Relaxed surfaces of RbIn31 (I4/mmm)

Miller indices refer to the conventional cell with roughly a = 13.1 Å, c = 10.2 Å. A slab's termination, or an adsorbate's site, needn't be the most stable one. Unless it was free, the lattice is the bulk crystal's, which may come from another functional.

A (110) slab (62 In and 2 Rb atoms), relaxed in r2SCAN with the first 32 atoms held:
64
Lattice="10.4018 0 0 5.2009 9.1389 0 0 0 31.8852" pbc="T T F"
In 10.402 2.463 12.333
In 5.201 6.676 12.333
In 2.807 0 12.444
In 7.595 0 12.444
In 5.201 2.33 12.467
In 2.6 4.569 12.504
In 7.801 4.569 12.504
In 10.402 6.809 12.467
Rb 0 0 14.796
In 5.201 0 14.796
In 2.807 2.352 14.796
In 7.595 2.352 14.796
In 10.402 4.409 14.796
In 5.201 4.73 14.796
In 8.007 6.787 14.796
In 12.796 6.787 14.796
In 2.807 0 17.148
In 7.595 0 17.148
In 5.201 2.33 17.126
In 2.6 4.569 17.089
In 7.801 4.569 17.089
In 10.402 6.809 17.126
In 10.402 2.463 17.259
In 5.201 6.676 17.259
In 0 0 19.205
In 2.6 2.293 19.366
In 7.801 2.293 19.366
In 5.201 4.569 19.366
In 10.402 4.569 19.366
In 7.801 6.846 19.366
In 13.002 6.846 19.366
In 5.201 0 19.526
In 5.201 2.19 7.898
In 2.6 4.569 7.905
In 7.801 4.569 7.905
In 10.402 6.949 7.898
In 2.643 0 8.091
In 7.758 0 8.091
In 10.402 2.005 8.162
In 5.201 7.134 8.162
In 5.201 4.528 10.066
In 10.402 4.611 10.066
In 5.201 0 10.255
In 2.671 2.362 10.252
In 7.73 2.362 10.252
In 7.872 6.776 10.252
In 12.931 6.776 10.252
In 0 0 10.629
In 2.6 4.569 21.39
In 7.801 4.569 21.39
In 10.402 2.222 21.559
In 5.201 2.26 21.625
In 5.201 6.916 21.559
In 10.402 6.879 21.625
In 2.608 0 21.729
In 7.793 0 21.729
In 2.409 2.638 23.786
In 7.993 2.638 23.786
In 7.609 6.501 23.786
In 13.194 6.501 23.786
In 0 0 23.907
In 5.201 4.371 23.937
In 10.402 4.768 23.937
Rb 5.201 0 24.867

A (110) slab (62 In and 2 Rb atoms), relaxed in r2SCAN with the first 40 atoms held:
64
Lattice="10.4018 0 0 5.2009 9.1389 0 0 0 34.1777" pbc="T T F"
In 10.402 2.463 12.333
In 5.201 6.676 12.333
In 2.807 0 12.444
In 7.595 0 12.444
In 5.201 2.33 12.467
In 2.6 4.569 12.504
In 7.801 4.569 12.504
In 10.402 6.809 12.467
Rb 0 0 14.796
In 5.201 0 14.796
In 2.807 2.352 14.796
In 7.595 2.352 14.796
In 10.402 4.409 14.796
In 5.201 4.73 14.796
In 8.007 6.787 14.796
In 12.796 6.787 14.796
In 2.807 0 17.148
In 7.595 0 17.148
In 5.201 2.33 17.126
In 2.6 4.569 17.089
In 7.801 4.569 17.089
In 10.402 6.809 17.126
In 10.402 2.463 17.259
In 5.201 6.676 17.259
In 0 0 19.205
In 2.6 2.293 19.366
In 7.801 2.293 19.366
In 5.201 4.569 19.366
In 10.402 4.569 19.366
In 7.801 6.846 19.366
In 13.002 6.846 19.366
In 5.201 0 19.526
In 5.201 2.463 21.472
In 10.402 6.676 21.472
In 2.394 0 21.583
In 8.007 0 21.583
In 10.402 2.33 21.605
In 2.6 4.569 21.643
In 7.801 4.569 21.643
In 5.201 6.809 21.605
In 7.801 4.569 7.911
In 5.382 2.09 7.958
In 10.221 7.049 7.958
In 2.663 0.095 8.138
In 12.94 9.044 8.138
In 10.313 1.875 8.24
In 5.29 7.264 8.24
In 5.116 4.558 9.95
In 10.487 4.581 9.95
In 2.69 2.495 10.137
In 12.913 6.644 10.137
In 5.201 0 10.341
In 7.723 2.37 10.3
In 7.879 6.769 10.3
In 0 0 10.742
In 2.305 2.217 23.668
In 13.297 6.922 23.668
In 8.115 2.403 23.848
In 7.487 6.736 23.848
In 5.439 4.275 24.033
In 10.164 4.863 24.033
In 0 0 24.066
Rb 5.201 0 24.741
In 2.6 4.569 25.47

A (101) slab (62 In and 2 Rb atoms), relaxed in r2SCAN with the first 24 atoms held:
64
Lattice="10.5151 0 0 2.5724 10.1956 0 0 0 31.0903" pbc="T T F"
In 9.331 5.161 12.824
In 7.287 7.785 12.824
In 2.685 0.051 13.018
In 0.706 2.591 13.018
In 5.802 4.52 13.87
In 7.943 2.236 14.099
In 4.111 7.154 14.099
In 12.54 9.769 14.067
In 11.375 6.753 14.91
In 9.331 9.377 14.91
In 4.664 1.593 15.037
In 2.685 4.133 15.037
In 1.399 1.09 16.053
In 10.083 3.44 16.053
Rb 7.943 6.188 16.053
In 5.802 8.935 16.053
In 8.649 0.587 17.07
In 2.685 8.243 17.07
In 6.555 2.998 17.197
In 4.51 5.622 17.197
In 3.345 2.606 18.039
In 11.774 5.221 18.008
In 7.943 10.139 18.008
In 10.083 7.855 18.237
Rb 0.101 0.079 7.154
In 6.363 4.957 8.34
In 8.069 2.472 8.369
In 4.371 7.219 8.369
In 11.731 7.078 9.112
In 9.733 9.643 9.112
In 5.002 1.902 9.152
In 3.068 4.385 9.152
In 10.417 4.068 9.811
In 6.493 9.105 9.811
In 8.562 6.67 9.86
In 1.872 1.458 10.133
In 9.223 1.026 11.087
In 3.251 8.691 11.087
In 7.192 3.543 11.182
In 5.195 6.107 11.182
In 5.909 0.529 12.027
In 3.848 2.998 12.046
In 1.959 5.6 12.027
In 10.564 8.23 11.995
In 10.717 2.202 19.09
In 4.757 9.853 19.09
In 8.638 4.659 19.166
In 6.63 7.236 19.166
In 7.378 1.606 19.959
In 5.348 4.167 19.983
In 3.363 6.761 19.959
In 12.109 9.433 19.963
In 4.126 1.163 21.227
In 2.137 3.716 21.227
In 10.672 6.286 21.245
In 8.706 8.81 21.245
In 9.47 3.306 21.989
In 7.466 5.816 22.035
In 5.522 8.373 21.989
In 0.958 0.746 22.09
In 8.272 0.32 22.815
In 6.293 2.853 22.821
In 4.305 5.404 22.821
In 2.334 7.942 22.815

A (201) slab (124 In and 4 Rb atoms), relaxed in r2SCAN with the first 64 atoms held:
128
Lattice="12.9243 0 0 0 24.4913 0 0 0 24.5617" pbc="T T F"
In 6.462 5.99 10.695
In 1.663 3.262 10.84
In 11.261 3.262 10.84
In 4.799 9.334 10.759
In 8.125 9.334 10.759
In 3.345 18.309 10.812
In 9.58 18.309 10.812
Rb 0 0 10.909
In 3.483 0 10.909
In 6.462 0 10.909
In 9.441 0 10.909
In 4.852 3.059 10.904
In 8.072 3.059 10.904
In 1.61 9.187 10.913
In 11.314 9.187 10.913
In 0 12.246 10.909
In 3.167 12.246 10.909
In 6.462 12.246 10.909
In 9.757 12.246 10.909
In 1.61 15.304 10.904
In 11.314 15.304 10.904
In 0 18.335 10.854
In 4.852 21.433 10.913
In 8.072 21.433 10.913
In 0 6.156 10.963
In 3.345 6.183 11.005
In 9.58 6.183 11.005
In 1.663 21.23 10.977
In 11.261 21.23 10.977
In 4.799 15.157 11.058
In 8.125 15.157 11.058
In 6.462 18.501 11.123
In 0 13.818 13.439
In 1.663 17.162 13.504
In 11.261 17.162 13.504
In 3.117 1.645 13.557
In 9.807 1.645 13.557
In 6.462 1.671 13.599
In 1.61 10.886 13.648
In 11.314 10.886 13.648
In 4.799 11.09 13.585
In 8.125 11.09 13.585
In 4.852 23.132 13.648
In 8.072 23.132 13.648
In 4.799 4.566 13.721
In 8.125 4.566 13.721
In 1.61 4.769 13.658
In 11.314 4.769 13.658
In 0 7.828 13.653
In 2.979 7.828 13.653
Rb 6.462 7.828 13.653
In 9.945 7.828 13.653
In 3.117 14.011 13.75
In 6.462 13.984 13.707
In 9.807 14.011 13.75
In 4.852 17.015 13.658
In 8.072 17.015 13.658
In 0 20.074 13.653
In 3.295 20.074 13.653
In 6.462 20.074 13.653
In 9.629 20.074 13.653
In 1.663 22.985 13.802
In 11.261 22.985 13.802
In 0 1.838 13.867
Rb 6.462 17.231 7.51
In 4.8 20.768 8.009
In 8.124 20.768 8.009
In 6.462 23.413 8.023
In 4.755 1.481 8.125
In 8.17 1.481 8.125
In 1.636 1.734 8.108
In 11.289 1.734 8.108
In 0 4.625 8.107
In 4.899 7.467 8.133
In 8.026 7.467 8.133
In 3.291 10.433 8.119
In 9.633 10.433 8.119
In 6.462 10.527 8.102
In 6.462 4.194 8.182
In 3.317 4.559 8.215
In 9.607 4.559 8.215
In 1.548 13.262 8.199
In 11.376 13.262 8.199
In 0 16.606 8.209
In 2.068 19.157 8.15
In 10.856 19.157 8.15
In 1.705 7.431 8.287
In 11.219 7.431 8.287
In 0 10.3 8.269
In 4.842 13.467 8.348
In 8.083 13.467 8.348
In 3.028 16.103 8.284
In 9.896 16.103 8.284
In 0 21.487 8.316
In 2.711 23.123 8.308
In 10.213 23.123 8.308
In 6.462 10.833 16.246
In 1.62 18.853 16.214
In 11.304 18.853 16.214
In 4.757 0.396 16.275
In 8.167 0.396 16.275
In 3.145 3.269 16.347
In 9.78 3.269 16.347
In 3.751 9.196 16.254
In 9.173 9.196 16.254
In 3.434 16.216 16.278
In 9.49 16.216 16.278
In 6.462 22.019 16.292
In 1.564 0.361 16.429
In 11.361 0.361 16.429
In 0 3.634 16.38
In 1.708 6.347 16.437
In 11.217 6.347 16.437
In 4.394 13.163 16.412
In 8.53 13.163 16.412
In 6.462 15.713 16.353
In 4.914 19.057 16.363
In 8.01 19.057 16.363
In 3.171 21.886 16.443
In 9.753 21.886 16.443
In 6.462 3.203 16.455
In 4.826 6.093 16.453
In 8.098 6.093 16.453
In 0 8.907 16.539
In 0 21.792 16.46
In 1.662 11.552 16.552
In 11.262 11.552 16.552
Rb 0 15.088 17.052

A (301) slab (93 In and 3 Rb atoms), relaxed in r2SCAN with the first 38 atoms held:
96
Lattice="12.9243 0 0 6.4621 16.8879 0 0 0 27.3482" pbc="T T F"
In 11.314 15.101 11.438
In 14.534 15.101 11.438
In 6.462 12.083 11.93
In 9.757 12.083 11.93
In 12.924 12.083 11.93
In 16.092 12.083 11.93
In 11.314 9.064 12.423
In 14.534 9.064 12.423
In 4.799 9.234 12.551
In 8.125 9.234 12.551
In 3.345 6.085 12.82
In 9.58 6.085 12.82
In 12.924 6.066 12.866
In 6.462 5.945 13.158
In 4.852 3.019 13.428
In 8.072 3.019 13.428
In 1.663 3.229 13.458
In 11.261 3.229 13.458
Rb 0 0 13.92
In 3.483 0 13.92
In 6.462 0 13.92
In 9.441 0 13.92
In 8.125 13.659 14.383
In 17.723 13.659 14.383
In 11.314 13.869 14.413
In 14.534 13.869 14.413
In 12.924 10.943 14.683
In 6.462 10.822 14.974
In 9.807 10.803 15.02
In 16.042 10.803 15.02
In 11.261 7.654 15.29
In 14.587 7.654 15.29
In 4.852 7.824 15.418
In 8.072 7.824 15.418
In 3.295 4.805 15.91
In 6.462 4.805 15.91
In 9.629 4.805 15.91
In 12.924 4.805 15.91
In 6.462 1.87 7.895
In 2.707 2.318 8.336
In 10.217 2.318 8.336
In 12.924 4.147 8.286
In 11.116 16.308 8.497
In 14.733 16.308 8.497
In 7.969 16.365 8.786
In 17.88 16.365 8.786
In 6.462 13.355 8.881
In 9.626 13.456 8.889
In 16.223 13.456 8.889
In 12.924 13.61 8.941
Rb 6.462 6.765 9.288
In 11.38 10.753 9.393
In 14.469 10.753 9.393
In 4.863 10.548 9.561
In 8.061 10.548 9.561
In 12.924 7.396 9.925
In 9.889 8.043 9.938
In 15.96 8.043 9.938
In 2.212 5.042 10.222
In 10.713 5.042 10.222
In 4.871 3.411 10.357
In 8.053 3.411 10.357
In 12.924 2.416 10.863
In 6.462 0.801 10.955
In 2.827 1.054 11.251
In 10.097 1.054 11.251
In 8.145 14.827 11.484
In 17.703 14.827 11.484
In 1.706 2.05 16.318
In 11.218 2.05 16.318
In 4.865 1.958 16.372
In 8.06 1.958 16.372
In 9.333 15.835 16.712
In 16.515 15.835 16.712
In 6.462 14.489 17.034
In 12.924 16.194 17.083
In 11.307 13.508 17.393
In 14.542 13.508 17.393
In 8.437 12.069 17.488
In 17.412 12.069 17.488
In 6.462 9.45 17.828
In 9.492 9.015 17.865
In 16.356 9.015 17.865
In 11.32 6.437 18.297
In 14.529 6.437 18.297
In 4.921 6.257 18.467
In 8.003 6.257 18.467
Rb 12.924 10.16 18.536
In 3.154 3.559 18.929
In 9.77 3.559 18.929
In 12.924 3.587 18.881
In 1.536 0.602 19.013
In 11.388 0.602 19.013
In 6.462 3.43 18.984
In 4.685 0.733 19.307
In 8.239 0.733 19.307
